Relaxed surfaces of Ba2Ir5Ga2 (R-3m)

Miller indices refer to the conventional cell with roughly a = 5.7 Å, c = 36.9 Å. A slab's termination, or an adsorbate's site, needn't be the most stable one. Unless it was free, the lattice is the bulk crystal's, which may come from another functional.

A (0001) slab (8 Ba, 8 Ga and 20 Ir atoms), relaxed in r2SCAN:
36
Lattice="5.6924 0 0 0 9.8595 0 0 0 27.9497" pbc="T T F"
Ba 2.846 1.504 8.082
Ba 0 6.264 8.359
Ir 0 0.119 8.533
Ir 0 2.155 9.761
Ir 1.576 8.714 9.915
Ir 4.117 8.714 9.915
Ir 1.555 4.069 10.14
Ir 4.137 4.069 10.14
Ir 2.846 6.418 10.223
Ga 0 0.029 11.62
Ba 2.846 1.602 12.033
Ga 0 3.334 12.039
Ga 2.846 8.168 12.049
Ba 0 6.559 12.139
Ga 2.846 4.838 12.182
Ir 1.369 9.111 13.862
Ir 4.323 9.111 13.862
Ir 0 1.643 13.975
Ir 2.846 6.573 13.975
Ir 1.369 4.035 14.088
Ir 4.323 4.035 14.088
Ba 0 6.587 15.81
Ga 2.846 8.308 15.768
Ba 2.846 1.685 15.917
Ga 2.846 4.978 15.9
Ga 0 9.812 15.911
Ga 0 3.257 16.329
Ir 2.846 6.728 17.727
Ir 1.555 9.077 17.809
Ir 4.137 9.077 17.809
Ir 1.576 4.432 18.035
Ir 4.117 4.432 18.035
Ir 0 1.131 18.188
Ir 0 3.168 19.417
Ba 0 6.882 19.59
Ba 2.846 1.783 19.868

A (0001) slab (4 Ba, 4 Ga and 10 Ir atoms), relaxed in r2SCAN with the first 9 atoms held:
18
Lattice="5.6924 0 0 -2.8462 4.9297 0 0 0 27.2499" pbc="T T F"
Ga 0 0 11.973
Ga 0 3.286 12.018
Ba 2.846 1.643 12.107
Ir 0 1.643 13.975
Ir -1.423 4.108 13.975
Ir 1.423 4.108 13.975
Ba 2.846 1.643 15.843
Ga 0 0 15.931
Ga 0 3.286 15.977
Ba 2.846 1.643 8.114
Ir 0 0 8.252
Ir 0 1.746 10.028
Ir -1.334 4.056 10.028
Ir 1.334 4.056 10.028
Ir 0 1.626 17.841
Ir -1.438 4.117 17.841
Ir 1.438 4.117 17.841
Ba 2.846 1.643 19.468

A (10-14) slab (24 Ba, 24 Ga and 60 Ir atoms), relaxed in r2SCAN with the first 42 atoms held:
108
Lattice="11.3847 0 0 0 13.8137 0 0 0 28.8077" pbc="T T F"
Ba 0 0.036 12.154
Ba 5.692 0.036 12.154
Ir 0 3.325 12.236
Ir 5.692 3.325 12.236
Ga 2.846 10.101 12.314
Ga 8.539 10.101 12.314
Ir 1.423 7.949 12.544
Ir 4.269 7.949 12.544
Ir 7.115 7.949 12.544
Ir 9.962 7.949 12.544
Ga 0 5.798 12.774
Ga 5.692 5.798 12.774
Ba 2.846 2.049 12.933
Ba 8.539 2.049 12.933
Ir 2.846 12.574 12.852
Ir 8.539 12.574 12.852
Ba 0 10.765 13.823
Ba 5.692 10.765 13.823
Ga 2.846 6.62 14.197
Ga 8.539 6.62 14.197
Ir 1.429 4.502 14.412
Ir 4.264 4.502 14.412
Ir 7.121 4.502 14.412
Ir 9.956 4.502 14.412
Ir 0 2.215 14.712
Ir 5.692 2.215 14.712
Ir 2.846 9.122 14.712
Ir 8.539 9.122 14.712
Ir 1.429 13.742 15.011
Ir 4.264 13.742 15.011
Ir 7.121 13.742 15.011
Ir 9.956 13.742 15.011
Ga 2.846 11.625 15.226
Ga 8.539 11.625 15.226
Ba 0 7.479 15.601
Ba 5.692 7.479 15.601
Ba 2.846 2.382 16.49
Ba 8.539 2.382 16.49
Ir 2.846 5.67 16.572
Ir 8.539 5.67 16.572
Ga 0 12.447 16.65
Ga 5.692 12.447 16.65
Ga 8.538 4.082 7.469
Ga 0.023 7.847 7.958
Ga 5.68 7.854 7.958
Ba 5.72 13.578 8.288
Ba 11.332 13.554 8.274
Ir 8.569 1.872 8.456
Ga 2.86 3.631 8.523
Ir 1.576 5.894 8.474
Ir 4.142 5.888 8.475
Ir 7.267 5.975 8.481
Ir 9.811 5.978 8.482
Ir 0.008 10.297 8.833
Ir 5.692 10.304 8.835
Ba 8.542 8.876 9.101
Ba 2.851 8.804 9.176
Ga 0.019 4.309 9.522
Ga 5.696 4.29 9.53
Ir 1.485 2.129 10.005
Ir 4.231 2.148 10.038
Ir 10.305 2.178 10.141
Ir 6.817 2.148 10.161
Ir 5.627 6.848 10.449
Ir 2.847 13.776 10.44
Ir 8.522 13.766 10.395
Ir 0.069 6.849 10.451
Ir 1.532 11.462 10.574
Ir 4.162 11.459 10.578
Ir 7.228 11.476 10.579
Ir 9.855 11.472 10.579
Ga 5.707 9.332 11.015
Ga 11.371 9.335 11.016
Ba 8.542 5.097 11.208
Ba 2.849 5.159 11.334
Ir 9.908 10.331 16.945
Ir 0.001 1.028 17.027
Ir 1.479 10.332 16.951
Ir 4.211 10.331 16.964
Ir 7.171 10.327 16.958
Ga 2.869 8.165 17.084
Ga 8.519 8.164 17.08
Ir 5.693 1.04 17.156
Ba 5.695 4.301 17.278
Ba 11.383 4.303 17.328
Ba 2.78 13.145 18.326
Ba 8.6 13.141 18.32
Ga 0.004 8.914 18.543
Ga 5.693 8.913 18.516
Ir 4.335 6.823 18.689
Ir 7.054 6.828 18.691
Ir 1.396 6.877 18.661
Ir 9.99 6.885 18.668
Ir 5.687 11.386 18.926
Ir 2.813 4.779 18.992
Ir 8.579 4.786 18.994
Ir 0.007 11.344 18.971
Ir 11.378 1.63 19.408
Ir 4.428 1.87 19.393
Ir 6.948 1.865 19.392
Ir 2.182 2.639 19.865
Ir 9.189 2.641 19.865
Ga 5.689 13.603 19.911
Ba 2.85 9.538 20.078
Ba 8.541 9.548 20.07
Ga 11.375 13.274 20.385
Ba 5.702 4.409 20.909
Ba 0.003 4.778 21.013

A (10-11) slab (24 Ba, 24 Ga and 60 Ir atoms), relaxed in r2SCAN:
108
Lattice="5.6924 0 0 0 24.5207 0 0 0 30.4558" pbc="T T F"
Ba 0 22.874 7.941
Ir 2.846 0.075 8.211
Ba 2.846 6.658 8.238
Ba 2.846 10.802 8.192
Ba 0 18.818 8.231
Ir 0 8.419 8.622
Ir 2.846 20.645 8.602
Ga 2.846 2.349 9.158
Ga 0 14.519 9.405
Ga 0 10.54 9.895
Ga 2.846 22.764 9.885
Ir 1.502 4.329 9.998
Ir 4.19 4.329 9.998
Ir 1.381 16.553 10.012
Ir 4.312 16.553 10.012
Ir 1.335 0.366 10.245
Ir 4.357 0.366 10.245
Ir 2.846 18.727 10.241
Ir 0 6.49 10.306
Ir 1.348 12.613 10.423
Ir 4.345 12.613 10.423
Ga 2.846 14.638 10.606
Ga 0 2.449 10.697
Ir 1.302 20.921 10.725
Ir 4.39 20.921 10.725
Ir 1.512 8.689 10.77
Ir 4.18 8.689 10.77
Ga 2.846 10.772 11.428
Ga 0 23.047 11.375
Ba 2.846 6.074 12.126
Ba 0 18.306 12.123
Ir 0 4.534 12.296
Ir 2.846 16.744 12.321
Ba 2.846 2.484 12.512
Ba 0 14.781 12.624
Ir 2.846 12.934 12.738
Ir 0 0.675 12.782
Ba 2.846 23.32 13.03
Ba 0 11.048 13.101
Ir 0 21.311 13.244
Ir 2.846 9.043 13.28
Ba 0 7.6 13.515
Ba 2.846 19.841 13.47
Ga 0 2.813 14.135
Ga 2.846 15.072 14.168
Ga 2.846 11.182 14.648
Ga 0 23.432 14.624
Ir 1.458 4.849 14.679
Ir 4.235 4.849 14.679
Ir 1.401 17.125 14.724
Ir 4.291 17.125 14.724
Ir 1.452 0.99 15.191
Ir 4.24 0.99 15.191
Ir 2.846 7.121 15.228
Ir 0 19.382 15.228
Ir 1.452 13.252 15.264
Ir 4.24 13.252 15.264
Ir 1.401 21.639 15.732
Ir 4.291 21.639 15.732
Ga 2.846 3.06 15.808
Ir 1.458 9.393 15.777
Ir 4.235 9.393 15.777
Ga 0 15.331 15.832
Ga 0 11.429 16.321
Ga 2.846 23.691 16.288
Ba 0 6.642 16.941
Ba 2.846 18.922 16.986
Ir 2.846 5.2 17.176
Ir 0 17.452 17.212
Ba 0 3.195 17.355
Ba 2.846 15.443 17.426
Ir 2.846 1.309 17.717
Ir 0 13.568 17.674
Ba 0 23.982 17.832
Ba 2.846 11.759 17.944
Ir 2.846 22.019 18.134
Ir 0 9.708 18.16
Ba 2.846 8.169 18.33
Ba 0 20.457 18.333
Ga 2.846 3.47 19.028
Ga 0 15.716 19.081
Ir 1.512 5.554 19.686
Ir 4.18 5.554 19.686
Ir 1.302 17.842 19.73
Ir 4.39 17.842 19.73
Ga 0 11.793 19.758
Ga 2.846 24.125 19.849
Ir 1.348 1.63 20.033
Ir 4.345 1.63 20.033
Ir 0 7.753 20.15
Ir 1.335 13.876 20.21
Ir 4.357 13.876 20.21
Ir 2.846 20.036 20.215
Ir 1.381 22.21 20.444
Ir 4.312 22.21 20.444
Ir 1.502 9.914 20.458
Ir 4.19 9.914 20.458
Ga 0 3.703 20.56
Ga 2.846 15.999 20.57
Ga 0 24.244 21.051
Ga 2.846 11.894 21.298
Ir 0 5.823 21.834
Ir 2.846 18.119 21.854
Ba 2.846 7.584 22.218
Ir 2.846 14.167 22.245
Ba 0 19.945 22.225
Ba 2.846 3.44 22.264
Ba 0 15.889 22.515

A (10-17) slab (24 Ba, 24 Ga and 60 Ir atoms), relaxed in r2SCAN:
108
Lattice="11.3847 0 0 -2.8462 16.731 0 0 0 26.5396" pbc="T T F"
Ba 0.009 9.21 7.72
Ba 5.68 9.726 7.83
Ga 5.694 14.727 7.833
Ir 8.546 0.408 8.239
Ir 2.242 11.732 8.373
Ir 9.15 11.733 8.381
Ga 0.005 12.823 8.698
Ir 4.429 12.786 8.71
Ir 6.96 12.783 8.714
Ba -2.618 15.634 8.764
Ba 2.627 15.656 8.755
Ga 0.056 3.676 8.851
Ga 5.643 3.718 8.897
Ir 0.013 6.211 9.034
Ir 5.677 6.283 9.04
Ir 6.989 1.772 9.684
Ir 10.098 1.764 9.685
Ba 8.54 4.808 9.724
Ir 2.786 9.86 9.746
Ir 8.593 9.854 9.742
Ir 1.553 1.849 9.83
Ir 4.15 1.864 9.845
Ba 2.849 4.863 9.945
Ir 7.193 7.837 10.416
Ir 1.491 7.816 10.492
Ir 9.888 7.797 10.458
Ir 4.191 7.857 10.452
Ga 5.693 16.454 10.543
Ga 0.008 16.603 10.617
Ir 5.694 14.005 10.695
Ir 0.005 14.206 10.716
Ba -0.006 10.666 11.203
Ba 5.692 10.729 11.291
Ga -0.005 5.912 11.411
Ga 5.698 5.944 11.418
Ba 2.779 12.848 11.44
Ba 8.606 12.842 11.446
Ir -0.128 3.407 11.489
Ir 5.883 3.415 11.494
Ga 0.039 0.866 11.62
Ga 5.664 0.877 11.624
Ir 2.808 9.582 12.336
Ir 8.567 9.564 12.33
Ga 8.508 7.023 12.443
Ir 4.181 15.571 12.4
Ir 7.212 15.566 12.396
Ga 2.865 7.05 12.486
Ir -1.492 15.602 12.491
Ir 1.499 15.608 12.492
Ba 8.532 1.974 12.797
Ba 2.871 2.159 12.821
Ir 9.851 4.95 13.121
Ir 1.423 5.084 13.27
Ir 7.115 5.084 13.27
Ir 0 13.449 13.27
Ir 5.692 13.449 13.27
Ir 4.379 5.218 13.419
Ba -0.025 8.009 13.719
Ba 5.699 8.194 13.743
Ir -1.499 11.291 14.048
Ir 1.492 11.297 14.049
Ga -0.018 3.117 14.054
Ga 5.723 3.144 14.096
Ir 4.173 11.333 14.144
Ir 7.204 11.328 14.139
Ir 0.038 0.585 14.204
Ir 5.664 0.604 14.209
Ga 2.808 9.302 14.92
Ga 8.567 9.291 14.915
Ir 8.348 6.753 15.045
Ga 8.533 4.224 15.121
Ga 2.851 4.256 15.129
Ir 2.974 6.76 15.051
Ba 2.779 14.056 15.094
Ba 8.606 14.05 15.1
Ba 5.692 16.169 15.248
Ba 0.006 16.232 15.336
Ir -0.005 12.692 15.823
Ir 5.691 12.894 15.845
Ga -0.008 10.296 15.923
Ir 1.355 2.352 16.048
Ga 5.692 10.445 15.996
Ir 7.038 2.33 16.124
Ir 10.04 2.311 16.088
Ir 4.343 2.371 16.082
Ba -0.003 5.305 16.595
Ir -1.304 8.304 16.694
Ir 1.293 8.319 16.71
Ir 0.06 0.308 16.794
Ir 5.638 0.314 16.797
Ba 5.691 5.36 16.816
Ir 4.133 8.404 16.855
Ir 7.241 8.395 16.855
Ir 8.554 3.885 17.499
Ir 2.834 3.957 17.505
Ga 8.588 6.449 17.643
Ga 2.79 6.492 17.688
Ba 8.757 11.243 17.785
Ba 2.618 11.265 17.775
Ga -0.005 14.076 17.842
Ir 4.425 14.116 17.826
Ir 6.956 14.113 17.83
Ir -2.242 15.167 18.167
Ir 2.235 15.166 18.159
Ir 5.685 9.76 18.301
Ba 8.551 0.442 18.709
Ga 5.69 12.172 18.707
Ba 2.837 0.957 18.819
